Relaxed structures from a DFT study of these cases:
- C in place of one Ru atom in the top plane of the Ru(10-10) surface
- C in place of one Ru atom 0.7 Å below the Ru(10-10) surface
- C in place of one Ru atom 3.0 Å below the Ru(10-10) surface
- C in place of one Ru atom 4.6 Å below the Ru(10-10) surface

They can include metastable forms, forms that only their symmetry keeps from distorting, and reference structures, such as a clean host or a free molecule. Many lattices were held, and may come from another functional. Learned potentials proposed many of the starting structures, and made any amorphous part.

A slab (1 C and 59 Ru atoms), relaxed in rev-vdW-DF2 with the first 18 atoms held:
60
Lattice="8.127 0 0 0 8.5463 0 0 0 23.7" pbc="T T F"
Ru 1.355 1.068 5.5
Ru 4.064 1.068 5.5
Ru 6.772 1.068 5.5
Ru 1.355 5.341 5.5
Ru 4.064 5.341 5.5
Ru 6.772 5.341 5.5
Ru 0 3.205 6.282
Ru 2.709 3.205 6.282
Ru 5.418 3.205 6.282
Ru 0 7.478 6.282
Ru 2.709 7.478 6.282
Ru 5.418 7.478 6.282
Ru 0 1.068 7.846
Ru 2.709 1.068 7.846
Ru 5.418 1.068 7.846
Ru 0 5.341 7.846
Ru 2.709 5.341 7.846
Ru 5.418 5.341 7.846
Ru 1.351 3.205 8.6
Ru 4.06 3.205 8.596
Ru 6.773 3.205 8.595
Ru 1.358 7.478 8.6
Ru 4.062 7.478 8.592
Ru 6.775 7.478 8.589
Ru 1.357 1.066 10.188
Ru 4.066 1.073 10.18
Ru 6.777 1.072 10.178
Ru 1.358 5.344 10.188
Ru 4.066 5.337 10.18
Ru 6.777 5.338 10.178
Ru 5.416 3.205 10.945
Ru 0.014 7.478 10.945
Ru 2.706 3.205 10.958
Ru 8.124 3.205 10.959
Ru 2.723 7.478 10.966
Ru 5.428 7.478 10.952
Ru 2.709 1.073 12.547
Ru 5.409 1.087 12.536
Ru 8.116 1.062 12.548
Ru 2.709 5.336 12.547
Ru 5.409 5.323 12.536
Ru 8.116 5.347 12.548
Ru 4.073 7.478 13.248
Ru 6.75 7.478 13.236
Ru 1.331 3.205 13.303
Ru 4.06 3.205 13.326
Ru 6.77 3.204 13.339
Ru 1.379 7.477 13.319
Ru 4.071 1.039 14.851
Ru 6.677 0.955 14.912
Ru 1.345 1.088 14.87
Ru 1.345 5.321 14.87
Ru 4.071 5.37 14.851
Ru 6.677 5.454 14.911
C 6.355 7.478 15.259
Ru 2.692 3.204 15.535
Ru 5.419 3.205 15.523
Ru 8.104 3.204 15.525
Ru 2.795 7.478 15.508
Ru 0.18 7.478 15.613

A slab (1 C and 59 Ru atoms), relaxed in rev-vdW-DF2 with the first 18 atoms held:
60
Lattice="8.127 0 0 0 8.5463 0 0 0 23.7" pbc="T T F"
Ru 1.355 1.068 5.5
Ru 4.064 1.068 5.5
Ru 6.772 1.068 5.5
Ru 1.355 5.341 5.5
Ru 4.064 5.341 5.5
Ru 6.772 5.341 5.5
Ru 0 3.205 6.282
Ru 2.709 3.205 6.282
Ru 5.418 3.205 6.282
Ru 0 7.478 6.282
Ru 2.709 7.478 6.282
Ru 5.418 7.478 6.282
Ru 0 1.068 7.846
Ru 2.709 1.068 7.846
Ru 5.418 1.068 7.846
Ru 0 5.341 7.846
Ru 2.709 5.341 7.846
Ru 5.418 5.341 7.846
Ru 1.355 3.206 8.604
Ru 4.063 3.204 8.597
Ru 6.773 3.204 8.597
Ru 1.354 7.48 8.6
Ru 4.063 7.478 8.594
Ru 6.773 7.478 8.594
Ru 1.354 1.065 10.184
Ru 4.062 1.07 10.182
Ru 6.773 1.07 10.182
Ru 1.354 5.344 10.187
Ru 4.063 5.337 10.177
Ru 6.773 5.337 10.177
Ru 5.417 3.203 10.948
Ru 0 3.205 10.958
Ru 2.708 3.205 10.958
Ru 2.711 7.48 10.956
Ru 5.417 7.474 10.95
Ru 8.124 7.48 10.956
Ru 5.417 1.097 12.524
Ru 2.719 5.345 12.541
Ru 5.417 5.32 12.538
Ru 8.115 5.345 12.54
Ru 2.711 1.071 12.55
Ru 8.122 1.071 12.55
Ru 1.353 3.202 13.299
Ru 4.056 3.216 13.335
Ru 6.778 3.215 13.335
Ru 1.353 7.463 13.318
Ru 4.073 7.468 13.28
Ru 6.761 7.468 13.28
C 5.417 7.999 14.82
Ru 4.077 1.001 14.865
Ru 6.756 1.001 14.865
Ru 1.354 1.082 14.869
Ru 1.354 5.297 14.858
Ru 4.1 5.353 14.866
Ru 6.735 5.353 14.866
Ru 0.003 3.218 15.549
Ru 2.705 3.218 15.549
Ru 5.417 3.206 15.532
Ru 0.091 7.448 15.549
Ru 2.617 7.448 15.549

A slab (1 C and 59 Ru atoms), relaxed in rev-vdW-DF2 with the first 18 atoms held:
60
Lattice="8.127 0 0 0 8.5463 0 0 0 23.7" pbc="T T F"
Ru 1.355 1.068 5.5
Ru 4.064 1.068 5.5
Ru 6.772 1.068 5.5
Ru 1.355 5.341 5.5
Ru 4.064 5.341 5.5
Ru 6.772 5.341 5.5
Ru 0 3.205 6.282
Ru 2.709 3.205 6.282
Ru 5.418 3.205 6.282
Ru 0 7.478 6.282
Ru 2.709 7.478 6.282
Ru 5.418 7.478 6.282
Ru 0 1.068 7.846
Ru 2.709 1.068 7.846
Ru 5.418 1.068 7.846
Ru 0 5.341 7.846
Ru 2.709 5.341 7.846
Ru 5.418 5.341 7.846
Ru 1.354 3.206 8.599
Ru 4.062 3.203 8.596
Ru 6.773 3.205 8.597
Ru 1.355 7.477 8.599
Ru 4.06 7.479 8.595
Ru 6.776 7.477 8.594
Ru 1.352 1.063 10.186
Ru 4.062 1.071 10.185
Ru 6.778 1.071 10.179
Ru 1.351 5.347 10.191
Ru 4.062 5.336 10.175
Ru 6.777 5.337 10.183
Ru 5.421 3.2 10.946
Ru 5.424 7.481 10.94
Ru 2.705 3.201 10.953
Ru 8.125 3.203 10.964
Ru 2.72 7.483 10.966
Ru 8.116 7.481 10.976
Ru 2.704 1.068 12.543
Ru 5.431 1.067 12.538
Ru 2.715 5.343 12.516
Ru 5.411 5.339 12.503
Ru 8.121 5.341 12.535
Ru 8.123 1.067 12.562
Ru 1.35 3.208 13.307
Ru 4.059 3.192 13.316
Ru 6.762 3.215 13.338
Ru 1.355 7.473 13.323
Ru 4.09 7.479 13.285
Ru 6.754 7.476 13.304
Ru 4.096 1.033 14.831
Ru 6.761 1.07 14.848
Ru 4.093 5.33 14.832
Ru 1.316 1.107 14.875
Ru 1.483 5.303 14.879
Ru 6.593 5.363 14.859
Ru 0.053 7.413 15.544
Ru 2.735 7.529 15.497
Ru 5.374 3.13 15.557
Ru 2.731 3.153 15.569
Ru 8.105 3.314 15.6
C 8.08 5.4 16.129

A slab (1 C and 59 Ru atoms), relaxed in rev-vdW-DF2 with the first 18 atoms held:
60
Lattice="8.127 0 0 0 8.5463 0 0 0 23.7" pbc="T T F"
Ru 1.355 1.068 5.5
Ru 4.064 1.068 5.5
Ru 6.772 1.068 5.5
Ru 1.355 5.341 5.5
Ru 4.064 5.341 5.5
Ru 6.772 5.341 5.5
Ru 0 3.205 6.282
Ru 2.709 3.205 6.282
Ru 5.418 3.205 6.282
Ru 0 7.478 6.282
Ru 2.709 7.478 6.282
Ru 5.418 7.478 6.282
Ru 0 1.068 7.846
Ru 2.709 1.068 7.846
Ru 5.418 1.068 7.846
Ru 0 5.341 7.846
Ru 2.709 5.341 7.846
Ru 5.418 5.341 7.846
Ru 1.354 3.204 8.593
Ru 4.065 3.202 8.6
Ru 6.771 3.205 8.599
Ru 1.354 7.478 8.593
Ru 4.065 7.48 8.6
Ru 6.77 7.478 8.599
Ru 1.363 1.068 10.178
Ru 4.058 1.068 10.208
Ru 6.787 1.068 10.193
Ru 1.354 5.341 10.176
Ru 4.059 5.341 10.183
Ru 6.772 5.341 10.191
Ru 0.003 3.208 10.944
Ru 2.703 3.211 10.95
Ru 5.415 3.212 10.948
Ru 0.003 7.475 10.944
Ru 2.703 7.472 10.95
Ru 5.415 7.471 10.948
Ru 0.004 1.069 12.526
Ru 2.722 1.068 12.522
Ru 5.423 1.068 12.517
Ru 0.019 5.342 12.547
Ru 5.404 5.342 12.544
Ru 2.697 5.342 12.566
Ru 1.337 3.175 13.326
Ru 4.047 3.218 13.307
Ru 6.778 3.223 13.291
Ru 1.337 7.508 13.326
Ru 4.047 7.466 13.307
Ru 6.778 7.461 13.291
Ru 4.278 1.069 14.83
Ru 6.857 1.069 14.84
Ru 1.403 5.342 14.869
Ru 4.027 5.342 14.881
Ru 6.81 5.342 14.874
Ru 2.615 2.963 15.519
Ru 8.099 3.205 15.502
Ru 5.413 3.257 15.546
Ru 5.413 7.427 15.546
Ru 8.099 7.479 15.502
Ru 2.615 7.721 15.519
C 2.435 1.069 15.794

A slab (1 C and 59 Ru atoms), relaxed in rev-vdW-DF2 with the first 18 atoms held:
60
Lattice="8.127 0 0 0 8.5463 0 0 0 23.7" pbc="T T F"
Ru 1.355 1.068 5.5
Ru 4.064 1.068 5.5
Ru 6.772 1.068 5.5
Ru 1.355 5.341 5.5
Ru 4.064 5.341 5.5
Ru 6.772 5.341 5.5
Ru 0 3.205 6.282
Ru 2.709 3.205 6.282
Ru 5.418 3.205 6.282
Ru 0 7.478 6.282
Ru 2.709 7.478 6.282
Ru 5.418 7.478 6.282
Ru 0 1.068 7.846
Ru 2.709 1.068 7.846
Ru 5.418 1.068 7.846
Ru 0 5.341 7.846
Ru 2.709 5.341 7.846
Ru 5.418 5.341 7.846
Ru 1.354 3.214 8.57
Ru 4.06 3.208 8.607
Ru 6.773 3.206 8.602
Ru 1.355 7.466 8.579
Ru 4.065 7.473 8.595
Ru 6.769 7.478 8.586
Ru 1.338 1.019 10.131
Ru 4.076 1.059 10.174
Ru 6.74 1.058 10.172
Ru 1.342 5.356 10.18
Ru 4.064 5.361 10.187
Ru 6.755 5.38 10.186
Ru 8.079 3.219 10.93
Ru 2.722 3.22 10.954
Ru 5.416 3.209 10.966
Ru 2.704 7.454 10.968
Ru 5.419 7.486 10.971
Ru 8.115 7.472 10.977
C 1.188 1.979 11.857
Ru 5.437 5.354 12.549
Ru 2.779 1.036 12.602
Ru 5.436 1.065 12.55
Ru 2.706 5.358 12.564
Ru 8.126 5.366 12.551
Ru 4.108 3.223 13.343
Ru 6.782 3.208 13.318
Ru 1.324 7.491 13.319
Ru 4.087 7.469 13.332
Ru 6.814 7.502 13.294
Ru 1.337 3.214 13.377
Ru 6.814 1.062 14.849
Ru 1.351 1.059 14.929
Ru 4.083 1.07 14.866
Ru 1.37 5.399 14.879
Ru 4.072 5.36 14.887
Ru 6.776 5.36 14.851
Ru 0.003 3.244 15.542
Ru 2.698 3.211 15.559
Ru 5.442 3.207 15.555
Ru 0.003 7.473 15.558
Ru 2.718 7.509 15.585
Ru 5.435 7.496 15.565

A slab (1 C and 59 Ru atoms), relaxed in rev-vdW-DF2 with the first 18 atoms held:
60
Lattice="8.127 0 0 0 8.5463 0 0 0 23.7" pbc="T T F"
Ru 1.355 1.068 5.5
Ru 4.064 1.068 5.5
Ru 6.772 1.068 5.5
Ru 1.355 5.341 5.5
Ru 4.064 5.341 5.5
Ru 6.772 5.341 5.5
Ru 0 3.205 6.282
Ru 2.709 3.205 6.282
Ru 5.418 3.205 6.282
Ru 0 7.478 6.282
Ru 2.709 7.478 6.282
Ru 5.418 7.478 6.282
Ru 0 1.068 7.846
Ru 2.709 1.068 7.846
Ru 5.418 1.068 7.846
Ru 0 5.341 7.846
Ru 2.709 5.341 7.846
Ru 5.418 5.341 7.846
Ru 1.353 3.202 8.589
Ru 4.063 3.208 8.59
Ru 6.774 3.202 8.59
Ru 1.355 7.484 8.59
Ru 4.063 7.476 8.588
Ru 6.772 7.484 8.59
Ru 1.349 1.075 10.195
Ru 4.064 1.07 10.172
Ru 6.778 1.075 10.195
Ru 1.345 5.34 10.18
Ru 4.064 5.341 10.166
Ru 6.782 5.34 10.18
Ru 2.705 3.205 10.943
Ru 5.422 3.206 10.943
Ru 0 7.484 10.946
Ru 2.705 7.476 10.944
Ru 5.423 7.476 10.945
Ru 0 3.189 10.991
Ru 2.744 1.089 12.52
Ru 5.383 1.09 12.52
Ru 0.001 5.34 12.518
Ru 2.708 5.32 12.515
Ru 5.422 5.321 12.515
Ru 1.364 7.502 13.249
Ru 6.765 7.502 13.249
Ru 1.336 3.209 13.277
Ru 4.064 3.218 13.314
Ru 6.793 3.21 13.276
Ru 4.065 7.474 13.289
C 0.001 0.252 14.022
Ru 1.38 5.345 14.823
Ru 6.751 5.344 14.823
Ru 4.065 5.354 14.847
Ru 4.065 1.071 14.86
Ru 1.462 1.162 14.952
Ru 6.668 1.162 14.952
Ru 0.001 3.297 15.546
Ru 0.001 7.453 15.522
Ru 2.727 7.476 15.536
Ru 5.402 7.476 15.535
Ru 2.73 3.278 15.576
Ru 5.398 3.278 15.575

A slab (1 C and 59 Ru atoms), relaxed in rev-vdW-DF2 with the first 18 atoms held:
60
Lattice="8.127 0 0 0 8.5463 0 0 0 23.7" pbc="T T F"
Ru 1.355 1.068 5.5
Ru 4.064 1.068 5.5
Ru 6.772 1.068 5.5
Ru 1.355 5.341 5.5
Ru 4.064 5.341 5.5
Ru 6.772 5.341 5.5
Ru 0 3.205 6.282
Ru 2.709 3.205 6.282
Ru 5.418 3.205 6.282
Ru 0 7.478 6.282
Ru 2.709 7.478 6.282
Ru 5.418 7.478 6.282
Ru 0 1.068 7.846
Ru 2.709 1.068 7.846
Ru 5.418 1.068 7.846
Ru 0 5.341 7.846
Ru 2.709 5.341 7.846
Ru 5.418 5.341 7.846
Ru 1.35 3.232 8.581
Ru 4.063 3.208 8.591
Ru 6.775 3.204 8.602
Ru 1.347 7.467 8.552
Ru 4.065 7.474 8.599
Ru 6.785 7.468 8.598
Ru 1.343 1.073 10.134
Ru 4.086 1.074 10.168
Ru 6.775 1.07 10.178
Ru 1.333 5.325 10.181
Ru 4.078 5.319 10.174
Ru 6.801 5.343 10.196
Ru 2.704 3.207 10.947
Ru 2.779 7.43 10.902
Ru 5.429 3.197 10.959
Ru 8.115 3.214 10.951
Ru 5.428 7.465 10.951
C 1.156 8.327 11.622
Ru 2.701 1.066 12.549
Ru 5.41 1.063 12.54
Ru 2.691 5.3 12.541
Ru 5.414 5.331 12.531
Ru 8.106 5.317 12.526
Ru 8.081 1.069 12.563
Ru 1.329 3.202 13.329
Ru 4.056 3.206 13.309
Ru 6.744 3.224 13.32
Ru 4.081 7.454 13.319
Ru 6.733 7.453 13.321
Ru 1.308 7.416 13.372
Ru 1.343 1.062 14.901
Ru 4.048 1.065 14.855
Ru 6.763 1.069 14.864
Ru 1.346 5.31 14.886
Ru 4.053 5.32 14.87
Ru 6.762 5.321 14.883
Ru 2.703 7.463 15.547
Ru 5.421 7.467 15.522
Ru 2.696 3.187 15.563
Ru 5.402 3.195 15.563
Ru 8.113 3.193 15.566
Ru 8.117 7.462 15.557

A slab (1 C and 59 Ru atoms), relaxed in rev-vdW-DF2 with the first 18 atoms held:
60
Lattice="8.127 0 0 0 8.5463 0 0 0 23.7" pbc="T T F"
Ru 1.355 1.068 5.5
Ru 4.064 1.068 5.5
Ru 6.772 1.068 5.5
Ru 1.355 5.341 5.5
Ru 4.064 5.341 5.5
Ru 6.772 5.341 5.5
Ru 0 3.205 6.282
Ru 2.709 3.205 6.282
Ru 5.418 3.205 6.282
Ru 0 7.478 6.282
Ru 2.709 7.478 6.282
Ru 5.418 7.478 6.282
Ru 0 1.068 7.846
Ru 2.709 1.068 7.846
Ru 5.418 1.068 7.846
Ru 0 5.341 7.846
Ru 2.709 5.341 7.846
Ru 5.418 5.341 7.846
Ru 1.356 3.185 8.607
Ru 4.063 3.194 8.601
Ru 6.771 3.185 8.607
Ru 1.401 7.512 8.597
Ru 4.063 7.472 8.596
Ru 6.726 7.512 8.597
C 0 6.591 9.679
Ru 1.345 1.064 10.214
Ru 4.063 1.063 10.174
Ru 6.782 1.064 10.214
Ru 1.396 5.312 10.227
Ru 4.063 5.319 10.187
Ru 6.73 5.311 10.227
Ru 0 3.166 10.976
Ru 2.718 3.15 10.975
Ru 5.408 3.15 10.975
Ru 2.756 7.474 10.976
Ru 5.37 7.474 10.976
Ru 0 1.04 12.518
Ru 2.704 5.305 12.545
Ru 5.421 5.305 12.545
Ru 2.703 1.047 12.557
Ru 5.423 1.047 12.557
Ru 8.126 5.315 12.553
Ru 1.348 3.182 13.318
Ru 4.062 3.178 13.332
Ru 6.777 3.181 13.319
Ru 4.063 7.45 13.318
Ru 1.349 7.46 13.282
Ru 6.777 7.46 13.282
Ru 1.348 1.044 14.871
Ru 6.778 1.044 14.871
Ru 4.063 1.054 14.874
Ru 1.35 5.317 14.865
Ru 4.063 5.303 14.877
Ru 6.775 5.317 14.866
Ru 0 7.451 15.532
Ru 2.683 7.452 15.51
Ru 5.442 7.452 15.51
Ru 2.702 3.179 15.567
Ru 5.423 3.178 15.567
Ru 8.126 3.18 15.551
